Relaxed structures from a DFT study of CH3O adsorbed on Mo/N-terminated β-Mo2N(001)

They can include metastable forms and reference structures, such as a clean host or a free molecule. Learned potentials proposed many of the starting structures, and made any amorphous part.

A slab (CH3Mo72N36O), relaxed in rev-vdW-DF2 with the first 72 atoms held:
113
Lattice="12.0037 0 0 -3.0009 9.0027 0 0 0 27.5" pbc="T T F"
Mo 1.511 1.5 6
Mo 7.512 1.5 6
Mo -1.49 4.501 6
Mo 4.511 4.501 6
Mo 1.51 7.502 6
Mo 7.512 7.502 6
N 0.01 0 6.094
N 6.012 0 6.094
N 3.011 3.001 6.094
N 9.013 3.001 6.094
N 0.01 6.002 6.094
N 6.012 6.002 6.094
Mo 4.511 1.5 6.189
Mo 10.513 1.5 6.189
Mo 1.511 4.501 6.189
Mo 7.512 4.501 6.189
Mo -1.49 7.502 6.189
Mo 4.511 7.502 6.189
Mo 3.011 0 7.997
Mo 9.013 0 7.997
Mo 0.01 3.001 7.997
Mo 6.012 3.001 7.997
Mo 3.011 6.002 7.997
Mo 9.013 6.002 7.997
N 1.511 1.5 8.091
N 7.512 1.5 8.091
N -1.49 4.501 8.091
N 4.511 4.501 8.091
N 1.51 7.502 8.091
N 7.512 7.502 8.091
Mo 0.01 0 8.185
Mo 6.012 0 8.185
Mo 3.011 3.001 8.185
Mo 9.013 3.001 8.185
Mo 0.01 6.002 8.185
Mo 6.012 6.002 8.185
Mo 4.511 1.5 9.993
Mo 10.513 1.5 9.993
Mo 1.511 4.501 9.993
Mo 7.512 4.501 9.993
Mo -1.49 7.502 9.993
Mo 4.511 7.502 9.993
N 3.011 0 10.088
N 9.013 0 10.088
N 0.01 3.001 10.088
N 6.012 3.001 10.088
N 3.011 6.002 10.088
N 9.013 6.002 10.088
Mo 1.511 1.5 10.182
Mo 7.512 1.5 10.182
Mo -1.49 4.501 10.182
Mo 4.511 4.501 10.182
Mo 1.51 7.502 10.182
Mo 7.512 7.502 10.182
Mo 0.01 0 11.99
Mo 6.012 0 11.99
Mo 3.011 3.001 11.99
Mo 9.013 3.001 11.99
Mo 0.01 6.002 11.99
Mo 6.012 6.002 11.99
N 4.511 1.5 12.084
N 10.513 1.5 12.084
N 1.511 4.501 12.084
N 7.512 4.501 12.084
N -1.49 7.502 12.084
N 4.511 7.502 12.084
Mo 3.011 0 12.178
Mo 9.013 0 12.178
Mo 0.01 3.001 12.178
Mo 6.012 3.001 12.178
Mo 3.011 6.002 12.178
Mo 9.013 6.002 12.178
N 6.012 5.998 14.049
N 0.011 0.009 14.057
N 3.012 2.997 14.072
N 9.007 3.005 14.067
N 0.007 5.993 14.054
Mo 7.516 7.503 14.097
N 3.008 9 14.059
Mo 1.48 1.494 14.189
Mo 7.493 1.522 14.158
Mo 4.505 4.505 14.164
Mo 10.489 4.513 14.18
Mo 1.507 7.506 14.153
Mo 4.509 1.489 14.266
Mo 10.526 1.496 14.269
Mo 1.505 4.478 14.262
Mo 7.494 4.484 14.255
Mo -1.481 7.485 14.254
Mo 4.523 7.506 14.254
Mo 3.05 0.019 15.963
Mo 8.991 0.027 15.963
Mo 0.016 2.989 16.007
Mo 6.011 3.008 15.982
Mo 0.065 5.943 16.044
Mo 3.018 6.007 15.976
Mo 5.973 5.958 16.046
Mo 9.062 6.114 16.044
Mo 3.011 2.991 16.069
Mo 9.03 2.997 16.063
Mo -2.92 8.886 16.114
Mo 3.044 8.981 16.055
N 7.402 7.514 16.18
N 1.512 1.489 16.346
N 7.495 1.525 16.335
N -1.485 4.5 16.347
N 4.483 4.481 16.345
N 1.518 7.5 16.318
O 9.401 7.489 17.715
H -0.571 7.4 18.248
C -1.591 7.442 18.701
H -1.725 6.547 19.331
H -1.639 8.343 19.337

A slab (CH3Mo72N36O), relaxed in rev-vdW-DF2 with the first 72 atoms held:
113
Lattice="12.0037 0 0 -3.0009 9.0027 0 0 0 27.5" pbc="T T F"
Mo 1.511 1.5 6
Mo 7.512 1.5 6
Mo -1.49 4.501 6
Mo 4.511 4.501 6
Mo 1.51 7.502 6
Mo 7.512 7.502 6
N 0.01 0 6.094
N 6.012 0 6.094
N 3.011 3.001 6.094
N 9.013 3.001 6.094
N 0.01 6.002 6.094
N 6.012 6.002 6.094
Mo 4.511 1.5 6.189
Mo 10.513 1.5 6.189
Mo 1.511 4.501 6.189
Mo 7.512 4.501 6.189
Mo -1.49 7.502 6.189
Mo 4.511 7.502 6.189
Mo 3.011 0 7.997
Mo 9.013 0 7.997
Mo 0.01 3.001 7.997
Mo 6.012 3.001 7.997
Mo 3.011 6.002 7.997
Mo 9.013 6.002 7.997
N 1.511 1.5 8.091
N 7.512 1.5 8.091
N -1.49 4.501 8.091
N 4.511 4.501 8.091
N 1.51 7.502 8.091
N 7.512 7.502 8.091
Mo 0.01 0 8.185
Mo 6.012 0 8.185
Mo 3.011 3.001 8.185
Mo 9.013 3.001 8.185
Mo 0.01 6.002 8.185
Mo 6.012 6.002 8.185
Mo 4.511 1.5 9.993
Mo 10.513 1.5 9.993
Mo 1.511 4.501 9.993
Mo 7.512 4.501 9.993
Mo -1.49 7.502 9.993
Mo 4.511 7.502 9.993
N 3.011 0 10.088
N 9.013 0 10.088
N 0.01 3.001 10.088
N 6.012 3.001 10.088
N 3.011 6.002 10.088
N 9.013 6.002 10.088
Mo 1.511 1.5 10.182
Mo 7.512 1.5 10.182
Mo -1.49 4.501 10.182
Mo 4.511 4.501 10.182
Mo 1.51 7.502 10.182
Mo 7.512 7.502 10.182
Mo 0.01 0 11.99
Mo 6.012 0 11.99
Mo 3.011 3.001 11.99
Mo 9.013 3.001 11.99
Mo 0.01 6.002 11.99
Mo 6.012 6.002 11.99
N 4.511 1.5 12.084
N 10.513 1.5 12.084
N 1.511 4.501 12.084
N 7.512 4.501 12.084
N -1.49 7.502 12.084
N 4.511 7.502 12.084
Mo 3.011 0 12.178
Mo 9.013 0 12.178
Mo 0.01 3.001 12.178
Mo 6.012 3.001 12.178
Mo 3.011 6.002 12.178
Mo 9.013 6.002 12.178
N 6.012 5.997 14.048
N 0.01 0.007 14.057
N 3.012 2.996 14.072
N 9.008 3.004 14.067
N 0.007 5.993 14.055
Mo 7.516 7.502 14.095
N 3.009 9 14.059
Mo 1.479 1.493 14.19
Mo 7.494 1.521 14.158
Mo 4.507 4.505 14.165
Mo 10.49 4.512 14.18
Mo 1.508 7.505 14.154
Mo 4.51 1.49 14.266
Mo 10.526 1.497 14.269
Mo 1.506 4.478 14.262
Mo 7.495 4.485 14.256
Mo -1.481 7.485 14.254
Mo 4.524 7.506 14.255
Mo 3.051 0.018 15.963
Mo 8.991 0.027 15.963
Mo 0.015 2.989 16.007
Mo 6.011 3.008 15.982
Mo 0.065 5.944 16.044
Mo 3.018 6.007 15.975
Mo 5.973 5.959 16.045
Mo 9.063 6.115 16.046
Mo 3.011 2.992 16.069
Mo 9.03 2.999 16.063
Mo -2.919 8.89 16.114
Mo 3.044 8.981 16.055
N 7.403 7.516 16.177
N 1.513 1.49 16.346
N 7.495 1.526 16.334
N -1.485 4.501 16.347
N 4.484 4.481 16.345
N 1.518 7.499 16.318
O 9.4 7.497 17.716
H -0.574 7.502 18.27
C -1.6 7.472 18.71
H -1.687 6.551 19.311
H -1.707 8.347 19.373

A slab (CH3Mo72N36O), relaxed in rev-vdW-DF2 with the first 72 atoms held:
113
Lattice="12.0037 0 0 -3.0009 9.0027 0 0 0 27.5" pbc="T T F"
Mo 1.511 1.5 6
Mo 7.512 1.5 6
Mo -1.49 4.501 6
Mo 4.511 4.501 6
Mo 1.51 7.502 6
Mo 7.512 7.502 6
N 0.01 0 6.094
N 6.012 0 6.094
N 3.011 3.001 6.094
N 9.013 3.001 6.094
N 0.01 6.002 6.094
N 6.012 6.002 6.094
Mo 4.511 1.5 6.189
Mo 10.513 1.5 6.189
Mo 1.511 4.501 6.189
Mo 7.512 4.501 6.189
Mo -1.49 7.502 6.189
Mo 4.511 7.502 6.189
Mo 3.011 0 7.997
Mo 9.013 0 7.997
Mo 0.01 3.001 7.997
Mo 6.012 3.001 7.997
Mo 3.011 6.002 7.997
Mo 9.013 6.002 7.997
N 1.511 1.5 8.091
N 7.512 1.5 8.091
N -1.49 4.501 8.091
N 4.511 4.501 8.091
N 1.51 7.502 8.091
N 7.512 7.502 8.091
Mo 0.01 0 8.185
Mo 6.012 0 8.185
Mo 3.011 3.001 8.185
Mo 9.013 3.001 8.185
Mo 0.01 6.002 8.185
Mo 6.012 6.002 8.185
Mo 4.511 1.5 9.993
Mo 10.513 1.5 9.993
Mo 1.511 4.501 9.993
Mo 7.512 4.501 9.993
Mo -1.49 7.502 9.993
Mo 4.511 7.502 9.993
N 3.011 0 10.088
N 9.013 0 10.088
N 0.01 3.001 10.088
N 6.012 3.001 10.088
N 3.011 6.002 10.088
N 9.013 6.002 10.088
Mo 1.511 1.5 10.182
Mo 7.512 1.5 10.182
Mo -1.49 4.501 10.182
Mo 4.511 4.501 10.182
Mo 1.51 7.502 10.182
Mo 7.512 7.502 10.182
Mo 0.01 0 11.99
Mo 6.012 0 11.99
Mo 3.011 3.001 11.99
Mo 9.013 3.001 11.99
Mo 0.01 6.002 11.99
Mo 6.012 6.002 11.99
N 4.511 1.5 12.084
N 10.513 1.5 12.084
N 1.511 4.501 12.084
N 7.512 4.501 12.084
N -1.49 7.502 12.084
N 4.511 7.502 12.084
Mo 3.011 0 12.178
Mo 9.013 0 12.178
Mo 0.01 3.001 12.178
Mo 6.012 3.001 12.178
Mo 3.011 6.002 12.178
Mo 9.013 6.002 12.178
N 6.002 0.004 14.05
Mo 7.506 1.504 14.085
N 3.007 3.002 14.068
N 9.023 3.002 14.054
N 0.013 5.999 14.071
N 6.004 5.994 14.054
N -2.987 8.995 14.06
Mo 1.518 1.494 14.163
Mo -1.487 4.464 14.189
Mo 4.521 4.479 14.179
Mo 1.514 7.5 14.166
Mo 7.528 7.489 14.152
Mo 4.485 1.48 14.258
Mo 10.508 1.518 14.258
Mo 1.495 4.495 14.274
Mo 7.496 4.504 14.251
Mo -1.492 7.504 14.268
Mo 4.506 7.504 14.255
Mo 3.015 0.01 15.986
Mo 0.008 3.005 15.999
Mo 6.123 3.046 16.045
Mo 3.018 5.999 15.989
Mo 9.035 6.03 15.957
Mo 5.965 6.066 16.042
Mo 2.967 8.956 16.048
Mo 6.026 8.988 15.952
Mo 11.99 0.032 16.054
Mo 3.016 3.006 16.065
Mo 8.905 3.075 16.11
Mo -0.001 6.006 16.067
N 7.52 1.394 16.168
N 1.513 1.503 16.333
N -1.49 4.494 16.349
N 4.515 4.507 16.342
N 1.484 7.479 16.346
N 7.535 7.492 16.325
O 7.508 3.383 17.71
H 7.477 5.41 18.265
C 7.471 4.385 18.707
H 6.556 4.278 19.312
H 8.352 4.295 19.365

A slab (CH3Mo72N36O), relaxed in rev-vdW-DF2 with the first 72 atoms held:
113
Lattice="12.0037 0 0 -3.0009 9.0027 0 0 0 27.5" pbc="T T F"
Mo 1.511 1.5 6
Mo 7.512 1.5 6
Mo -1.49 4.501 6
Mo 4.511 4.501 6
Mo 1.51 7.502 6
Mo 7.512 7.502 6
N 0.01 0 6.094
N 6.012 0 6.094
N 3.011 3.001 6.094
N 9.013 3.001 6.094
N 0.01 6.002 6.094
N 6.012 6.002 6.094
Mo 4.511 1.5 6.189
Mo 10.513 1.5 6.189
Mo 1.511 4.501 6.189
Mo 7.512 4.501 6.189
Mo -1.49 7.502 6.189
Mo 4.511 7.502 6.189
Mo 3.011 0 7.997
Mo 9.013 0 7.997
Mo 0.01 3.001 7.997
Mo 6.012 3.001 7.997
Mo 3.011 6.002 7.997
Mo 9.013 6.002 7.997
N 1.511 1.5 8.091
N 7.512 1.5 8.091
N -1.49 4.501 8.091
N 4.511 4.501 8.091
N 1.51 7.502 8.091
N 7.512 7.502 8.091
Mo 0.01 0 8.185
Mo 6.012 0 8.185
Mo 3.011 3.001 8.185
Mo 9.013 3.001 8.185
Mo 0.01 6.002 8.185
Mo 6.012 6.002 8.185
Mo 4.511 1.5 9.993
Mo 10.513 1.5 9.993
Mo 1.511 4.501 9.993
Mo 7.512 4.501 9.993
Mo -1.49 7.502 9.993
Mo 4.511 7.502 9.993
N 3.011 0 10.088
N 9.013 0 10.088
N 0.01 3.001 10.088
N 6.012 3.001 10.088
N 3.011 6.002 10.088
N 9.013 6.002 10.088
Mo 1.511 1.5 10.182
Mo 7.512 1.5 10.182
Mo -1.49 4.501 10.182
Mo 4.511 4.501 10.182
Mo 1.51 7.502 10.182
Mo 7.512 7.502 10.182
Mo 0.01 0 11.99
Mo 6.012 0 11.99
Mo 3.011 3.001 11.99
Mo 9.013 3.001 11.99
Mo 0.01 6.002 11.99
Mo 6.012 6.002 11.99
N 4.511 1.5 12.084
N 10.513 1.5 12.084
N 1.511 4.501 12.084
N 7.512 4.501 12.084
N -1.49 7.502 12.084
N 4.511 7.502 12.084
Mo 3.011 0 12.178
Mo 9.013 0 12.178
Mo 0.01 3.001 12.178
Mo 6.012 3.001 12.178
Mo 3.011 6.002 12.178
Mo 9.013 6.002 12.178
N 6.019 0.002 14.03
N 0.011 0.001 14.066
Mo 7.506 1.486 14.124
N 3.012 3 14.062
N 9.02 3.006 14.054
N 0.01 6.006 14.058
N 6.012 6 14.065
Mo 1.526 7.518 14.148
Mo 1.519 1.497 14.166
Mo -1.49 4.501 14.161
Mo 4.516 4.496 14.165
Mo 7.511 7.499 14.166
Mo 4.517 1.486 14.279
Mo 10.499 1.491 14.26
Mo 1.515 4.51 14.261
Mo 7.505 4.497 14.265
Mo -1.486 7.511 14.263
Mo 4.5 7.517 14.27
Mo 9.026 0.021 15.969
Mo 0.015 2.994 15.974
Mo 6.03 3.023 15.964
Mo 3.004 5.981 15.966
Mo 9.01 6.009 15.974
Mo -0.01 8.987 15.98
Mo 11.994 0.001 16.061
Mo 2.994 3.012 16.055
Mo 9.025 3.024 16.051
Mo -0.009 5.973 16.053
Mo 6.007 6.009 16.058
Mo 5.963 0.013 16.169
N 7.524 1.508 16.246
N 1.504 1.496 16.331
N -1.494 4.498 16.333
N 4.513 4.497 16.339
N 1.494 7.466 16.27
N 7.507 7.5 16.337
O 5.781 0.244 18.099
H 3.7 0.24 18.327
C 1.65 8.928 18.85
H 1.568 7.841 19.039
H 4.67 0.463 19.813

A slab (CH3Mo72N36O), relaxed in rev-vdW-DF2 with the first 72 atoms held:
113
Lattice="12.0037 0 0 -3.0009 9.0027 0 0 0 27.5" pbc="T T F"
Mo 1.511 1.5 6
Mo 7.512 1.5 6
Mo -1.49 4.501 6
Mo 4.511 4.501 6
Mo 1.51 7.502 6
Mo 7.512 7.502 6
N 0.01 0 6.094
N 6.012 0 6.094
N 3.011 3.001 6.094
N 9.013 3.001 6.094
N 0.01 6.002 6.094
N 6.012 6.002 6.094
Mo 4.511 1.5 6.189
Mo 10.513 1.5 6.189
Mo 1.511 4.501 6.189
Mo 7.512 4.501 6.189
Mo -1.49 7.502 6.189
Mo 4.511 7.502 6.189
Mo 3.011 0 7.997
Mo 9.013 0 7.997
Mo 0.01 3.001 7.997
Mo 6.012 3.001 7.997
Mo 3.011 6.002 7.997
Mo 9.013 6.002 7.997
N 1.511 1.5 8.091
N 7.512 1.5 8.091
N -1.49 4.501 8.091
N 4.511 4.501 8.091
N 1.51 7.502 8.091
N 7.512 7.502 8.091
Mo 0.01 0 8.185
Mo 6.012 0 8.185
Mo 3.011 3.001 8.185
Mo 9.013 3.001 8.185
Mo 0.01 6.002 8.185
Mo 6.012 6.002 8.185
Mo 4.511 1.5 9.993
Mo 10.513 1.5 9.993
Mo 1.511 4.501 9.993
Mo 7.512 4.501 9.993
Mo -1.49 7.502 9.993
Mo 4.511 7.502 9.993
N 3.011 0 10.088
N 9.013 0 10.088
N 0.01 3.001 10.088
N 6.012 3.001 10.088
N 3.011 6.002 10.088
N 9.013 6.002 10.088
Mo 1.511 1.5 10.182
Mo 7.512 1.5 10.182
Mo -1.49 4.501 10.182
Mo 4.511 4.501 10.182
Mo 1.51 7.502 10.182
Mo 7.512 7.502 10.182
Mo 0.01 0 11.99
Mo 6.012 0 11.99
Mo 3.011 3.001 11.99
Mo 9.013 3.001 11.99
Mo 0.01 6.002 11.99
Mo 6.012 6.002 11.99
N 4.511 1.5 12.084
N 10.513 1.5 12.084
N 1.511 4.501 12.084
N 7.512 4.501 12.084
N -1.49 7.502 12.084
N 4.511 7.502 12.084
Mo 3.011 0 12.178
Mo 9.013 0 12.178
Mo 0.01 3.001 12.178
Mo 6.012 3.001 12.178
Mo 3.011 6.002 12.178
Mo 9.013 6.002 12.178
Mo 1.509 1.507 14.092
N 3.019 2.996 14.051
N 9.009 3.004 14.062
N 0.016 6.004 14.057
N 6.008 6.001 14.069
N -2.999 9 14.052
N 3.015 9 14.067
Mo 7.504 1.508 14.164
Mo 4.507 4.501 14.166
Mo 10.499 4.51 14.157
Mo -1.474 7.496 14.248
Mo 1.504 7.52 14.173
Mo 7.507 7.536 14.181
Mo 4.538 1.518 14.259
Mo 10.525 1.482 14.262
Mo 1.51 4.497 14.261
Mo 7.515 4.499 14.269
Mo 4.524 7.504 14.273
Mo -0.01 3.011 15.963
Mo 6.008 2.991 15.987
Mo 0.052 5.952 16.049
Mo 3.005 6.003 15.989
Mo 8.996 5.977 15.957
Mo -0.104 8.951 16.025
Mo 6.014 8.997 15.997
Mo 3.058 3.039 16.05
Mo 9.044 2.968 16.055
Mo 6.025 6.001 16.066
Mo -2.879 8.919 16.103
Mo 3.013 8.994 16.063
N 1.501 1.601 16.186
N 7.514 1.5 16.332
N 4.538 4.524 16.345
N 10.493 4.52 16.332
N 1.508 7.498 16.335
N 7.517 7.509 16.342
O -1.45 8.439 17.676
H 1.519 1.193 18.828
C 1.577 0.095 18.942
H -2.28 8.757 19.548
H -0.488 8.842 19.466
